Relaxed point defects in Y3CaInMgSe8 (Pmc21)

Each is one defect in a periodic cell, named by the atoms that it adds and removes. Nearby atoms may have rearranged, and its site needn't be the most stable one. Unless it was free, the lattice is the bulk crystal's, which may come from another functional.

One interstitial In atom (Ca4In5Mg4Se32Y12, charge +3), loosely relaxed in r2SCAN+rVV10:
57
Lattice="8.2673 -6.8252 0 8.2673 6.8252 0 0 0 14.1457" pbc="T T T"
Se 12.4 3.406 1.038
Se 4.136 3.375 1.155
In 8.258 -5.745 1.291
Se 8.25 -3.223 1.314
In 8.279 1.08 1.297
Se 8.28 3.603 1.312
Se 10.395 -0.156 2.435
Se 14.402 -0.153 2.433
Se 1.997 -0.113 2.415
Se 6.269 -0.112 2.415
Mg 12.407 -1.821 3.223
Y 4.133 1.492 3.349
Y 12.397 1.839 3.308
Ca 8.204 -1.836 3.879
Ca 8.327 4.995 3.875
Se 6.098 -3.601 4.739
Se 10.565 -3.431 4.702
Se 10.423 3.22 4.735
Se 5.97 3.392 4.709
Mg 4.125 -2.376 5.834
Se 4.123 0.145 5.812
Se 12.392 0.139 5.765
Se 8.292 0.006 6.082
Se 16.483 0.006 6.081
In 12.4 -2.34 6.292
Y 2.05 1.573 7.074
Y 6.194 1.567 7.084
Y 10.34 1.71 7.116
Y 14.439 1.71 7.119
Se 12.389 3.347 8.171
Se 8.308 -3.684 8.286
Se 8.205 3.141 8.288
Se 4.122 3.146 8.426
In 8.261 -1.155 8.455
In 8.258 5.67 8.454
Se 2.053 0.028 9.477
Se 6.204 0.031 9.488
Se 10.348 0.01 9.459
Se 14.442 0.015 9.467
Y 4.13 -1.788 10.464
Y 12.396 -1.7 10.579
Ca 8.253 -5.064 10.884
Ca 8.278 1.76 10.887
Se 10.426 -3.353 11.808
Se 6.118 -3.33 11.775
Se 6.109 3.479 11.803
Se 10.413 3.492 11.776
Mg 4.138 2.242 12.823
Mg 12.401 2.266 12.833
Se 4.132 -0.244 12.908
Se 12.4 -0.244 12.992
Se 8.286 -0.091 13.138
Se 8.252 6.734 13.134
Y 6.172 -1.774 14.104
Y 10.319 -1.788 14.098
Y 6.216 5.04 14.095
Y 10.361 5.05 14.104

Se in place of one Ca atom (Ca3In4Mg4Se33Y12, charge -2), relaxed in r2SCAN+rVV10:
56
Lattice="8.2673 -6.8252 0 8.2673 6.8252 0 0 0 14.1457" pbc="T T T"
Y 10.33 -1.689 0.005
Se 4.128 -3.389 0.988
Se 12.392 -3.366 1.058
Se 8.226 -3.135 1.147
Se 8.228 3.622 1.201
In 8.342 -5.652 1.333
In 8.295 1.051 1.411
Se 2.12 -0.215 2.276
Se 6.174 -0.106 2.293
Se 10.463 0.023 2.287
Se 14.511 -0.009 2.355
Y 4.258 1.645 3.276
Y 12.435 1.829 3.363
Ca 8.24 5.066 3.77
Se 9.889 -4.535 3.977
Se 6.105 -3.449 4.679
Se 10.39 3.35 4.671
Se 6.017 3.366 4.694
Se 10.023 -2.524 5.21
Mg 4.13 -2.258 5.731
Se 4.097 0.261 5.811
Se 12.371 0.314 5.806
Mg 12.46 -2.177 5.912
Se 8.184 0.173 5.976
Se 16.411 0.02 6.084
Y 10.219 -4.923 6.798
Y 6.117 -4.98 6.993
Y 10.274 1.768 7.018
Y 6.122 1.736 7.058
Se 12.317 3.473 8.1
Se 12.355 -3.439 8.161
In 8.223 -1.066 8.251
Se 8.207 3.236 8.321
Se 8.193 -3.612 8.374
In 8.216 5.78 8.448
Se 6.187 0.087 9.45
Se 10.287 0.067 9.405
Se 2.034 0.179 9.364
Se 14.41 0.141 9.467
Y 4.065 -1.664 10.37
Y 12.382 -1.722 10.415
Ca 8.252 -5.003 10.904
Ca 8.234 1.773 10.855
Se 6.048 -3.255 11.683
Se 10.402 3.519 11.687
Se 10.431 -3.276 11.768
Se 6.103 3.553 11.768
Se 4.08 -0.186 12.818
Se 12.392 -0.192 12.833
Mg 12.389 2.318 12.797
Mg 4.13 2.33 12.865
Se 8.261 -0.014 13.116
Se 8.26 6.774 13.113
Y 10.336 5.049 14.038
Y 6.165 -1.711 14.065
Y 14.416 -1.685 14.121

Se in place of one Ca atom (Ca3In4Mg4Se33Y12, charge -4), relaxed in r2SCAN+rVV10:
56
Lattice="8.2673 -6.8252 0 8.2673 6.8252 0 0 0 14.1457" pbc="T T T"
Y 6.365 -1.54 0.209
Y 10.179 -1.54 0.196
In 8.269 -5.883 1.044
Se 8.274 -3.435 1.145
In 8.269 1.263 1.167
Se 8.266 3.805 1.238
Se 5.539 0.94 1.312
Se 10.996 0.946 1.294
Se 4.312 -2.899 1.404
Se 12.233 -2.898 1.4
Se 8.274 -0.899 2.441
Se 2.014 -0.061 2.376
Se 14.525 -0.054 2.38
Y 3.966 1.872 3.373
Y 12.562 1.868 3.368
Ca 8.265 5.033 3.796
Se 6.115 3.243 4.748
Se 10.41 3.24 4.748
Se 6.184 -3.5 4.855
Se 10.344 -3.501 4.858
Se 4.105 0.118 5.721
Se 12.417 0.117 5.717
Mg 4.138 -2.409 5.866
Mg 12.387 -2.407 5.87
Se 8.26 -0.089 5.965
Se 8.261 6.817 6.065
Y 6.2 1.536 6.992
Y 10.324 1.535 6.993
Y 2.11 1.654 7.056
Y 14.41 1.655 7.054
Se 8.262 3.096 8.244
Se 4.198 3.236 8.19
Se 12.324 3.24 8.191
In 8.264 -1.199 8.302
Se 8.261 -3.758 8.403
In 8.264 5.656 8.425
Se 6.186 -0.095 9.411
Se 10.344 -0.101 9.408
Se 2.085 -0.077 9.46
Se 14.444 -0.075 9.459
Y 4.187 -2.007 10.574
Y 12.351 -2.016 10.574
Ca 8.268 1.772 10.819
Ca 8.268 -5.037 11.014
Se 6.046 3.315 11.969
Se 10.494 3.316 11.963
Se 6.053 -3.466 12.067
Se 10.487 -3.471 12.066
Se 4.091 -0.277 12.682
Se 12.448 -0.276 12.676
Se 8.266 -0.025 12.901
Se 8.269 6.481 12.904
Mg 4.202 2.186 13.486
Mg 12.347 2.192 13.47
Y 2.2 -1.7 14.144
Y 14.338 -1.695 14.141

Se in place of one Ca atom (Ca3In4Mg4Se33Y12, charge -1, atomic moments summing to 0.6 μB), loosely relaxed in r2SCAN+rVV10:
56
Lattice="8.2673 -6.8252 0 8.2673 6.8252 0 0 0 14.1457" pbc="T T T"
Y 10.324 -1.715 0.005
Se 12.377 3.421 0.991
Se 12.377 -3.405 1.056
In 8.278 -5.676 1.233
Se 8.241 -3.153 1.215
Se 8.24 3.598 1.207
In 8.301 1.028 1.46
Se 2.074 -0.153 2.262
Se 14.493 -0.029 2.337
Se 6.196 -0.152 2.353
Se 10.438 -0.07 2.38
Y 4.272 1.607 3.247
Y 12.434 1.826 3.361
Ca 8.228 5.062 3.757
Se 9.844 -4.503 4.036
Se 6.101 -3.453 4.658
Se 5.974 3.376 4.67
Se 10.386 3.357 4.661
Se 9.948 -2.458 5.105
Mg 4.13 -2.263 5.719
Se 4.102 0.264 5.796
Se 12.376 0.318 5.806
Mg 12.43 -2.163 5.887
Se 8.192 0.199 5.987
Se 16.456 0.059 6.051
Y 10.296 -5.009 6.936
Y 6.129 -4.966 6.979
Y 6.137 1.763 7.043
Y 10.287 1.792 7.019
Se 12.342 -3.407 8.139
Se 4.073 -3.337 8.093
Se 8.238 -3.567 8.3
In 8.225 -1.01 8.282
Se 8.211 3.251 8.321
In 8.228 5.788 8.422
Se 10.296 0.102 9.419
Se 14.422 0.15 9.435
Se 2.049 0.163 9.38
Se 6.179 0.121 9.45
Y 4.109 -1.684 10.39
Y 12.374 -1.692 10.434
Ca 8.257 -4.994 10.865
Ca 8.237 1.79 10.883
Se 6.084 -3.259 11.705
Se 10.422 3.524 11.683
Se 10.42 -3.27 11.757
Se 6.08 3.549 11.754
Se 4.096 -0.201 12.836
Mg 4.11 2.315 12.844
Mg 12.401 2.311 12.795
Se 12.387 -0.199 12.863
Se 8.241 6.733 13.054
Se 8.267 -0.013 13.159
Y 10.334 5.046 14.037
Y 6.171 -1.721 14.099
Y 14.412 -1.723 14.122

Se in place of one Ca atom (Ca3In4Mg4Se33Y12, charge -3, atomic moments summing to 0.6 μB), loosely relaxed in r2SCAN+rVV10:
56
Lattice="8.2673 -6.8252 0 8.2673 6.8252 0 0 0 14.1457" pbc="T T T"
Y 2.152 -1.714 0.026
Y 14.375 -1.71 0.034
Y 6.271 -1.566 0.036
Y 10.258 -1.56 0.043
Se 8.267 -3.483 0.656
In 8.257 1.126 1.164
In 8.267 -5.884 1.315
Se 8.264 3.731 1.28
Se 4.308 -2.964 1.363
Se 12.225 -2.961 1.363
Se 5.624 0.856 1.392
Se 10.892 0.863 1.395
Se 8.258 -1.344 2.275
Se 2.061 -0.067 2.441
Se 14.477 -0.063 2.452
Y 4.01 1.894 3.43
Y 12.521 1.892 3.426
Ca 8.269 4.997 3.843
Se 6.179 -3.489 4.835
Se 10.355 -3.488 4.842
Se 6.12 3.262 4.768
Se 10.417 3.266 4.773
Se 4.115 0.144 5.749
Se 12.42 0.142 5.748
Mg 4.154 -2.376 5.88
Mg 12.385 -2.377 5.882
Se 8.269 -0.07 5.965
Se 8.269 -6.803 6.064
Y 6.21 1.551 7.024
Y 10.328 1.553 7.025
Y 2.115 1.686 7.069
Y 14.423 1.687 7.062
Se 8.268 3.129 8.248
Se 4.207 3.27 8.193
Se 12.334 3.269 8.19
In 8.27 -1.175 8.316
Se 8.268 -3.73 8.412
In 8.265 5.683 8.417
Se 6.187 -0.073 9.43
Se 10.35 -0.072 9.431
Se 2.062 -0.031 9.481
Se 14.471 -0.026 9.48
Y 4.116 -1.952 10.538
Y 12.421 -1.949 10.541
Ca 8.264 1.794 10.805
Ca 8.269 -5.008 11.032
Se 5.959 -3.467 11.962
Se 10.573 -3.462 11.964
Se 6.095 3.361 11.979
Se 10.439 3.356 11.973
Se 4.043 -0.255 12.711
Se 12.488 -0.253 12.716
Se 8.265 -0.043 12.867
Se 8.264 6.616 13.083
Mg 4.268 2.191 13.454
Mg 12.261 2.19 13.456

Se in place of one Y atom (Ca4In4Mg4Se33Y11, charge -1), loosely relaxed in r2SCAN+rVV10:
56
Lattice="8.2673 -6.8252 0 8.2673 6.8252 0 0 0 14.1457" pbc="T T T"
Y 14.365 -1.78 0.059
Se 8.43 -3.066 1.028
Se 4.099 -3.356 1.082
Se 4.639 2.985 1.091
In 8.309 -5.608 1.256
In 8.141 1.107 1.269
Se 8.308 3.671 1.283
Se 10.325 -0.072 2.148
Se 2.029 -0.048 2.374
Se 14.508 0.012 2.354
Se 6.254 -0.228 2.527
Y 12.363 1.7 3.291
Y 4.196 1.648 3.365
Ca 8.375 -1.849 3.707
Ca 8.251 5.065 3.802
Se 6.119 -3.565 4.644
Se 10.454 -3.581 4.701
Se 6.124 3.287 4.743
Se 10.413 3.269 4.658
Mg 4.143 -2.346 5.722
Mg 12.399 -2.337 5.793
Se 12.386 0.182 5.758
Se 4.118 0.155 5.856
Se 8.25 0.015 6.019
Se 8.25 -6.776 6.077
Y 6.155 1.691 7.048
Y 10.35 1.699 7
Y 14.413 1.73 7.011
Y 2.092 1.706 7.056
Se 12.373 3.389 8.091
Se 8.262 3.199 8.233
Se 4.117 3.385 8.158
Se 8.253 -3.657 8.33
In 8.251 -1.114 8.382
In 8.222 5.737 8.445
Se 6.183 0.046 9.442
Se 10.305 0.08 9.428
Se 2.024 0.084 9.487
Se 14.442 0.136 9.464
Y 4.102 -1.785 10.433
Y 12.382 -1.708 10.429
Ca 8.241 1.85 10.818
Ca 8.278 -4.974 10.962
Se 6.157 3.698 11.682
Se 6.03 -3.35 11.803
Se 10.383 3.522 11.767
Se 10.52 -3.267 11.943
Se 3.998 -0.24 12.795
Mg 4.362 2.255 12.842
Se 12.314 -0.232 12.898
Mg 12.301 2.304 12.928
Se 7.687 0.31 13.044
Se 16.45 -0.064 13.118
Se 10.47 -1.649 13.987
Y 6.131 -1.655 14.116
Y 10.303 5.125 14.115

Se in place of one Y atom (Ca4In4Mg4Se33Y11, charge -3), loosely relaxed in r2SCAN+rVV10:
56
Lattice="8.2673 -6.8252 0 8.2673 6.8252 0 0 0 14.1457" pbc="T T T"
Y 10.367 -1.714 0.041
Y 14.312 -1.645 0.055
In 8.542 -5.46 0.649
Se 4.124 -3.073 1.065
Se 8.304 3.676 1.209
Se 12.36 -3.308 1.258
Se 8.097 -3.014 1.327
In 8.278 1.144 1.322
Se 2.109 0.096 2.064
Se 6.151 0.019 2.279
Se 14.907 0.135 2.303
Se 10.091 -0.178 2.593
Y 12.445 1.507 2.863
Y 4.106 1.742 3.373
Ca 8.388 5.087 3.698
Ca 8.103 -1.851 3.893
Se 6.007 -3.635 4.516
Se 10.447 3.197 4.493
Se 6.13 3.337 4.638
Se 10.404 -3.51 4.682
Se 12.419 0.174 5.541
Mg 4.094 -2.386 5.589
Se 4.131 0.147 5.744
Mg 12.407 -2.327 5.812
Se 8.374 -6.728 5.903
Se 8.184 0.094 5.966
Y 10.388 1.647 6.891
Y 14.445 1.648 6.88
Y 2.175 1.779 7.041
Y 6.101 1.796 7.006
Se 12.406 3.376 7.975
Se 4.143 3.387 8.122
Se 8.238 -3.619 8.189
Se 8.309 3.211 8.156
In 8.235 5.764 8.245
In 8.323 -1.072 8.308
Se 14.438 0.057 9.223
Se 10.386 0.045 9.302
Se 2.067 0.035 9.36
Se 6.213 0.055 9.37
Y 4.143 -1.77 10.288
Ca 8.402 1.707 10.648
Ca 8.126 -5.164 10.685
Se 6.111 -3.281 11.704
Se 10.462 3.485 11.652
Se 12.956 -2.06 11.795
Se 6.278 3.022 12.239
Se 9.848 -3.987 12.624
Se 4.103 -0.212 12.681
Se 8.1 6.487 12.807
Mg 12.421 2.454 12.908
Se 8.342 0.038 13.063
Mg 3.979 2.307 13.087
Y 2.048 -1.685 13.958
Y 6.173 -1.587 14.009
Se 12.263 0.335 14.134

Se in place of one Y atom (Ca4In4Mg4Se33Y11, charge -2, atomic moments summing to 0.6 μB), relaxed in r2SCAN+rVV10:
56
Lattice="8.2673 -6.8252 0 8.2673 6.8252 0 0 0 14.1457" pbc="T T T"
Y 10.357 -1.623 0.019
Se 12.328 -3.346 1.117
Se 4.106 -3.071 1.071
Se 8.181 -3.137 1.169
Se 8.281 3.709 1.207
In 8.237 -5.679 1.266
In 8.217 1.177 1.337
Se 2.07 -0.005 2.254
Se 6.127 -0.023 2.276
Se 14.673 -0.159 2.527
Se 10.049 -0.154 2.575
Y 12.364 1.53 2.92
Y 4.103 1.751 3.357
Ca 8.091 -1.887 3.809
Ca 8.388 4.964 3.816
Se 6.027 -3.691 4.506
Se 10.471 3.155 4.513
Se 10.393 -3.523 4.642
Se 6.109 3.286 4.625
Mg 4.124 -2.403 5.591
Se 12.396 0.152 5.579
Se 4.121 0.129 5.716
Mg 12.394 -2.351 5.801
Se 8.186 0.047 5.944
Se 0.068 0.047 5.965
Y 10.369 1.612 6.912
Y 14.42 1.624 6.915
Y 6.097 1.743 7.005
Y 2.163 1.755 7.013
Se 12.391 3.368 7.98
Se 4.137 3.349 8.092
Se 8.229 -3.639 8.153
Se 8.292 3.194 8.16
In 8.34 -1.101 8.294
In 8.247 5.746 8.327
Se 10.418 0.005 9.291
Se 14.511 0.125 9.35
Se 6.239 0.035 9.378
Se 2.082 0.057 9.386
Y 4.142 -1.76 10.27
Ca 8.467 1.66 10.623
Ca 8.252 -5.024 10.73
Se 13.166 -2.068 11.46
Se 6.096 -3.271 11.702
Se 10.417 3.55 11.682
Se 10.261 -3.28 11.92
Se 6.334 3.043 12.186
Se 4.089 -0.18 12.701
Mg 12.386 2.473 12.892
Se 16.419 -0.008 13.044
Mg 3.918 2.309 12.975
Se 8.288 0.073 13.089
Y 2.041 -1.63 13.999
Y 6.155 -1.608 14
Y 14.336 -1.661 14.122
Se 12.34 0.338 14.12

Se in place of one Mg atom (Ca4In4Mg3Se33Y12, charge +2), relaxed in r2SCAN+rVV10:
56
Lattice="8.2673 -6.8252 0 8.2673 6.8252 0 0 0 14.1457" pbc="T T T"
Y 10.347 -1.561 0.014
Y 14.449 -1.56 0.022
Se 12.401 3.391 1.008
Se 12.398 -3.317 1.099
Se 8.328 -3.181 1.179
Se 8.204 3.643 1.178
In 8.309 -5.713 1.342
In 8.229 1.112 1.353
Se 2.081 -0.115 2.352
Se 6.184 -0.112 2.355
Se 10.316 -0.043 2.4
Se 14.485 -0.034 2.395
Y 4.131 1.609 3.439
Y 12.396 1.78 3.364
Ca 8.267 -1.817 3.8
Ca 8.264 5.013 3.795
Se 10.44 -3.562 4.634
Se 6.09 3.266 4.63
Se 6.112 -3.524 4.684
Se 10.416 3.302 4.689
Mg 12.398 -2.31 5.72
Mg 4.132 -2.323 5.785
Se 12.399 0.199 5.766
Se 4.134 0.183 5.851
Se 8.288 -6.767 6.011
Se 8.244 0.06 6.01
Y 10.359 -5.081 7.03
Y 6.175 1.747 7.028
Y 10.356 1.704 7.005
Y 14.444 1.705 7.001
Se 12.401 -3.395 8.101
Se 12.4 3.346 8.115
Se 8.265 -3.652 8.324
In 8.182 -1.118 8.33
Se 8.267 3.172 8.329
In 8.349 5.704 8.331
Se 10.276 0.02 9.426
Se 14.523 0.024 9.423
Se 2.073 0.107 9.452
Se 6.193 0.113 9.453
Y 4.135 -1.751 10.326
Y 12.401 -1.622 10.27
Ca 8.192 -5.105 10.848
Ca 8.342 1.721 10.852
Se 6.128 -3.263 11.724
Se 10.418 3.554 11.718
Se 10.509 -3.322 11.783
Se 6.021 3.502 11.79
Se 4.133 -0.254 12.812
Se 12.401 -0.203 12.793
Mg 12.407 2.324 12.781
Se 4.132 2.384 12.919
Se 8.24 -0.04 13.121
Se 8.292 6.777 13.113
Y 6.185 -1.776 14.118
Y 10.347 5.044 14.114

Se in place of one Mg atom (Ca4In4Mg3Se33Y12, charge -2), relaxed in r2SCAN+rVV10:
56
Lattice="8.2673 -6.8252 0 8.2673 6.8252 0 0 0 14.1457" pbc="T T T"
Se 12.351 3.41 1.065
Se 8.266 3.622 1.19
Se 12.306 -3.272 1.296
Se 8.169 -3.174 1.26
In 8.215 1.084 1.296
In 8.223 -5.711 1.389
Se 14.421 -0.137 2.336
Se 2.02 -0.098 2.43
Se 6.167 -0.081 2.401
Se 10.271 -0.089 2.356
Y 12.36 1.674 3.307
Y 4.091 1.768 3.323
Ca 8.257 -1.787 3.803
Ca 8.22 4.997 3.769
Se 6.049 -3.524 4.627
Se 10.386 3.241 4.686
Se 6.104 3.256 4.735
Se 10.387 -3.542 4.768
Mg 4.074 -2.33 5.752
Mg 12.395 -2.343 5.807
Se 4.115 0.177 5.796
Se 12.397 0.174 5.767
Se 8.256 -6.776 6.003
Se 8.278 -0.008 6.093
Y 6.152 -5.071 6.976
Y 6.166 1.651 7.047
Y 2.099 1.673 7.078
Y 10.383 1.677 7.063
Se 4.149 3.342 8.149
Se 12.39 3.416 8.113
Se 8.273 3.15 8.229
Se 8.248 -3.674 8.271
In 8.145 5.71 8.356
In 8.321 -1.14 8.486
Se 14.356 0.149 9.328
Se 1.975 -0.009 9.448
Se 6.203 0.014 9.458
Se 10.372 0.065 9.473
Y 4.087 -1.751 10.526
Y 12.388 -1.957 10.579
Ca 8.235 -5.055 10.887
Ca 8.163 1.809 10.901
Se 6.84 4.437 11.303
Se 10.134 -3.148 11.677
Se 6.051 -3.353 11.782
Se 10.411 3.452 11.794
Se 5.451 2.707 12.175
Se 12.361 -0.279 12.889
Se 4.075 -0.184 12.868
Mg 12.372 2.238 12.893
Se 8.251 -0.083 13.122
Se 16.478 -0.006 13.21
Y 6.094 4.893 14.018
Y 10.341 -1.875 14.077
Y 2.093 -1.667 14.085
Y 6.083 -1.686 14.08

Se in place of one Mg atom (Ca4In4Mg3Se33Y12, charge -4), relaxed in r2SCAN+rVV10:
56
Lattice="8.2673 -6.8252 0 8.2673 6.8252 0 0 0 14.1457" pbc="T T T"
Y 14.379 -1.764 0.034
Se 4.152 3.39 1.033
Se 12.38 3.378 1.042
Se 8.21 -3.169 1.254
In 8.23 1.13 1.316
Se 8.256 3.675 1.332
In 8.318 -5.707 1.361
Se 2.05 -0.131 2.424
Se 6.19 -0.108 2.368
Se 10.288 -0.059 2.37
Se 14.47 -0.026 2.402
Y 4.181 1.752 3.308
Y 12.357 1.781 3.368
Ca 8.212 -1.762 3.839
Ca 8.158 5.065 3.969
Se 10.339 -3.609 4.514
Se 6.067 -3.55 4.746
Se 10.406 3.35 4.677
Se 6.077 3.194 4.819
Mg 12.319 -2.264 5.467
Se 12.266 0.236 5.715
Se 4.136 0.203 5.758
Mg 4.109 -2.309 5.867
Se 8.092 0.077 6.056
Se 8.25 6.697 6.326
Y 2.021 1.666 6.923
Y 10.183 1.751 7.034
Y 14.378 1.529 7.098
Y 5.734 1.725 7.652
Se 12 -3.023 7.811
Se 8.218 -3.786 8.219
In 8.558 -1.267 8.246
Se 8.078 3.116 8.232
Se 12.287 3.365 8.151
In 8.484 5.604 9.308
Se 6.444 -0.454 9.422
Se 10.395 0.121 9.394
Se 14.282 0.19 9.514
Se 3.05 0.734 9.479
Y 12.427 -1.863 10.424
Y 4.112 -1.75 10.497
Se 4.99 2.269 10.563
Ca 8.354 -5.03 10.844
Ca 8.089 1.656 10.767
Se 6.667 4.044 11.641
Se 10.144 -3.01 11.67
Se 6.104 -3.386 11.793
Se 10.389 3.418 11.775
Mg 12.391 2.238 12.84
Se 4.09 -0.258 12.938
Se 12.383 -0.26 12.91
Se 8.258 -0.033 13.15
Se 8.25 6.803 13.166
Y 6.109 -1.719 14.05
Y 10.377 -1.838 14.072
Y 2.105 -1.736 14.083

Se in place of one Mg atom (Ca4In4Mg3Se33Y12, charge -1, atomic moments summing to 0.6 μB), relaxed in r2SCAN+rVV10:
56
Lattice="8.2673 -6.8252 0 8.2673 6.8252 0 0 0 14.1457" pbc="T T T"
Y 10.344 -1.819 0.006
Se 12.345 3.415 1.059
Se 8.17 -3.175 1.238
Se 8.241 3.618 1.166
Se 12.292 -3.291 1.267
In 8.219 1.086 1.301
In 8.222 -5.711 1.389
Se 14.416 -0.13 2.337
Se 2.016 -0.099 2.42
Se 6.167 -0.073 2.394
Se 10.271 -0.077 2.375
Y 4.081 1.748 3.346
Y 12.367 1.696 3.32
Ca 8.247 -1.797 3.797
Ca 8.22 4.991 3.764
Se 6.062 -3.529 4.642
Se 10.389 3.248 4.686
Se 6.092 3.26 4.717
Se 10.385 -3.541 4.763
Mg 4.082 -2.335 5.766
Mg 12.392 -2.341 5.811
Se 4.112 0.174 5.798
Se 12.403 0.173 5.773
Se 8.256 -6.771 6
Se 8.277 0.008 6.067
Y 6.151 -5.075 6.984
Y 6.161 1.665 7.032
Y 10.389 1.683 7.05
Y 2.098 1.681 7.073
Se 12.392 3.402 8.125
Se 8.275 3.145 8.235
Se 4.148 3.355 8.16
Se 8.254 -3.681 8.314
In 8.194 5.699 8.333
In 8.277 -1.141 8.426
Se 14.394 0.109 9.347
Se 6.199 0.034 9.45
Se 1.986 0.008 9.455
Se 10.334 0.036 9.471
Y 12.383 -1.839 10.506
Y 4.099 -1.741 10.506
Ca 8.214 -5.099 10.89
Ca 8.196 1.78 10.873
Se 6.812 4.364 11.359
Se 10.32 -3.273 11.732
Se 6.083 -3.331 11.779
Se 10.417 3.462 11.778
Se 5.343 2.711 12.194
Se 12.345 -0.263 12.875
Se 4.066 -0.191 12.864
Mg 12.39 2.259 12.884
Se 8.251 -0.089 13.108
Se 16.463 -0.014 13.204
Y 2.081 -1.673 14.083
Y 6.073 -1.676 14.094
Y 6.065 4.943 14.063

Se in place of one Mg atom (Ca4In4Mg3Se33Y12, charge -3, atomic moments summing to 0.6 μB), loosely relaxed in r2SCAN+rVV10:
56
Lattice="8.2673 -6.8252 0 8.2673 6.8252 0 0 0 14.1457" pbc="T T T"
Y 14.348 -1.739 0.105
Se 4.126 3.407 1.124
Se 12.367 3.412 1.069
Se 8.19 -3.136 1.288
In 8.241 1.107 1.304
Se 8.266 3.644 1.285
In 8.345 -5.674 1.396
Se 2.072 -0.141 2.447
Se 6.192 -0.09 2.389
Se 10.307 -0.05 2.378
Se 14.502 -0.008 2.451
Y 4.171 1.74 3.347
Y 12.369 1.78 3.355
Ca 8.24 -1.709 3.848
Ca 8.191 4.975 3.856
Se 10.319 -3.609 4.554
Se 6.073 -3.489 4.733
Se 10.435 3.345 4.725
Se 6.088 3.222 4.862
Mg 12.296 -2.287 5.525
Se 12.345 0.219 5.731
Mg 4.117 -2.271 5.885
Se 4.16 0.241 5.882
Se 16.459 -0.015 6.074
Se 8.136 0.158 6.076
Y 10.294 -5.132 6.955
Y 10.314 1.691 7.046
Y 14.368 1.691 7.049
Y 5.917 1.834 7.574
Se 12.007 -3.12 7.881
Se 12.352 3.354 8.174
Se 8.226 -3.776 8.278
In 8.528 -1.248 8.255
Se 8.297 3.206 8.28
In 8.218 5.738 8.508
Se 6.38 -0.412 9.342
Se 2.085 0.063 9.434
Se 10.403 0.073 9.432
Se 14.403 0.113 9.451
Y 12.461 -1.969 10.513
Se 5.26 2.266 10.458
Y 4.133 -1.748 10.551
Ca 8.109 1.73 10.845
Ca 8.325 -5.041 10.926
Se 10.26 -3.17 11.735
Se 6.091 -3.391 11.82
Se 10.412 3.434 11.779
Se 6.722 4.154 11.755
Se 12.359 -0.257 12.906
Se 4.087 -0.211 12.908
Mg 12.373 2.243 12.892
Se 8.26 -0.067 13.138
Se 16.482 -0.012 13.225
Y 10.369 -1.859 14.088
Y 2.094 -1.705 14.073
Y 6.093 -1.693 14.071

Se in place of one Mg atom (Ca4In4Mg3Se33Y12, charge -5, atomic moments summing to 0.6 μB), relaxed in r2SCAN+rVV10:
56
Lattice="8.2673 -6.8252 0 8.2673 6.8252 0 0 0 14.1457" pbc="T T T"
Y 14.361 -1.75 0.078
Se 4.106 3.367 1.006
Se 12.406 3.355 1.033
Se 8.199 -3.023 1.216
In 8.229 1.125 1.296
Se 8.247 3.666 1.325
In 8.33 -5.681 1.52
Se 6.175 -0.071 2.357
Se 10.294 -0.033 2.361
Se 2.161 -0.28 2.462
Se 14.37 -0.162 2.467
Y 4.124 1.723 3.278
Y 12.395 1.739 3.35
Ca 8.21 -1.73 3.793
Ca 8.163 5.037 3.964
Se 10.318 -3.604 4.515
Se 6.079 -3.544 4.736
Se 10.406 3.309 4.668
Se 6.063 3.159 4.815
Mg 12.325 -2.272 5.443
Se 12.269 0.229 5.737
Mg 4.096 -2.316 5.833
Se 4.142 0.199 5.759
Se 8.103 0.061 6.06
Se 8.248 6.696 6.322
Y 2.025 1.655 6.926
Y 10.193 1.747 7.029
Y 14.383 1.541 7.088
Y 5.727 1.731 7.648
Se 11.998 -3.013 7.805
Se 12.293 3.379 8.135
Se 8.084 3.127 8.203
Se 8.225 -3.803 8.255
In 8.56 -1.281 8.252
Se 6.453 -0.442 9.418
Se 10.392 0.122 9.393
Se 3.072 0.709 9.425
In 8.465 5.599 9.362
Se 14.255 0.206 9.506
Y 12.422 -1.851 10.425
Y 4.113 -1.736 10.503
Se 5.059 2.31 10.578
Ca 8.098 1.691 10.741
Ca 8.342 -5.055 10.903
Se 6.675 4.072 11.638
Se 10.149 -3.016 11.652
Se 6.116 -3.367 11.781
Se 10.405 3.416 11.764
Mg 12.413 2.249 12.833
Se 4.07 -0.239 12.92
Se 12.381 -0.249 12.902
Se 8.248 0.022 13.1
Se 8.235 6.776 13.232
Y 10.342 -1.806 14.06
Y 2.105 -1.73 14.106
Y 6.121 -1.683 14.051

Se in place of one In atom (Ca4In3Mg4Se33Y12, charge +1), relaxed in r2SCAN+rVV10:
56
Lattice="8.2673 -6.8252 0 8.2673 6.8252 0 0 0 14.1457" pbc="T T T"
Se 4.151 -3.422 1.03
Se 12.384 -3.409 1.037
Se 8.268 -3.151 1.208
Se 8.269 3.633 1.243
Se 8.267 -5.766 1.275
In 8.26 1.087 1.316
Se 1.986 -0.072 2.339
Se 14.55 -0.073 2.333
Se 6.186 -0.079 2.368
Se 10.334 -0.071 2.379
Y 4.177 1.796 3.366
Y 12.354 1.794 3.365
Ca 8.265 -1.79 3.814
Ca 8.267 5.003 3.839
Se 6.11 -3.546 4.674
Se 10.423 -3.542 4.677
Se 6.094 3.329 4.696
Se 10.442 3.331 4.696
Se 4.126 0.209 5.745
Se 12.408 0.21 5.742
Mg 4.169 -2.301 5.799
Mg 12.365 -2.299 5.797
Se 8.265 -6.775 6.041
Se 8.267 0.073 6.031
Y 2.102 1.713 7.033
Y 6.159 1.719 7.04
Y 10.376 1.719 7.039
Y 14.43 1.713 7.034
Se 4.128 3.396 8.125
Se 12.407 3.396 8.129
Se 8.266 -3.634 8.253
Se 8.268 3.181 8.271
In 8.264 -1.101 8.375
In 8.267 5.716 8.392
Se 6.2 0.074 9.434
Se 10.333 0.069 9.43
Se 2.044 0.082 9.466
Se 14.491 0.083 9.468
Y 4.13 -1.727 10.408
Y 12.404 -1.731 10.409
Ca 8.269 -4.967 10.83
Ca 8.269 1.781 10.841
Se 6.104 -3.281 11.745
Se 6.116 3.519 11.744
Se 10.415 3.527 11.74
Se 10.431 -3.281 11.752
Mg 4.123 2.295 12.82
Mg 12.407 2.297 12.808
Se 4.1 -0.215 12.868
Se 12.438 -0.213 12.868
Se 8.266 -0.04 13.097
Se 8.272 6.781 13.164
Y 6.167 -1.701 14.088
Y 10.368 -1.692 14.091
Y 6.15 5.016 14.093
Y 10.392 5.017 14.099
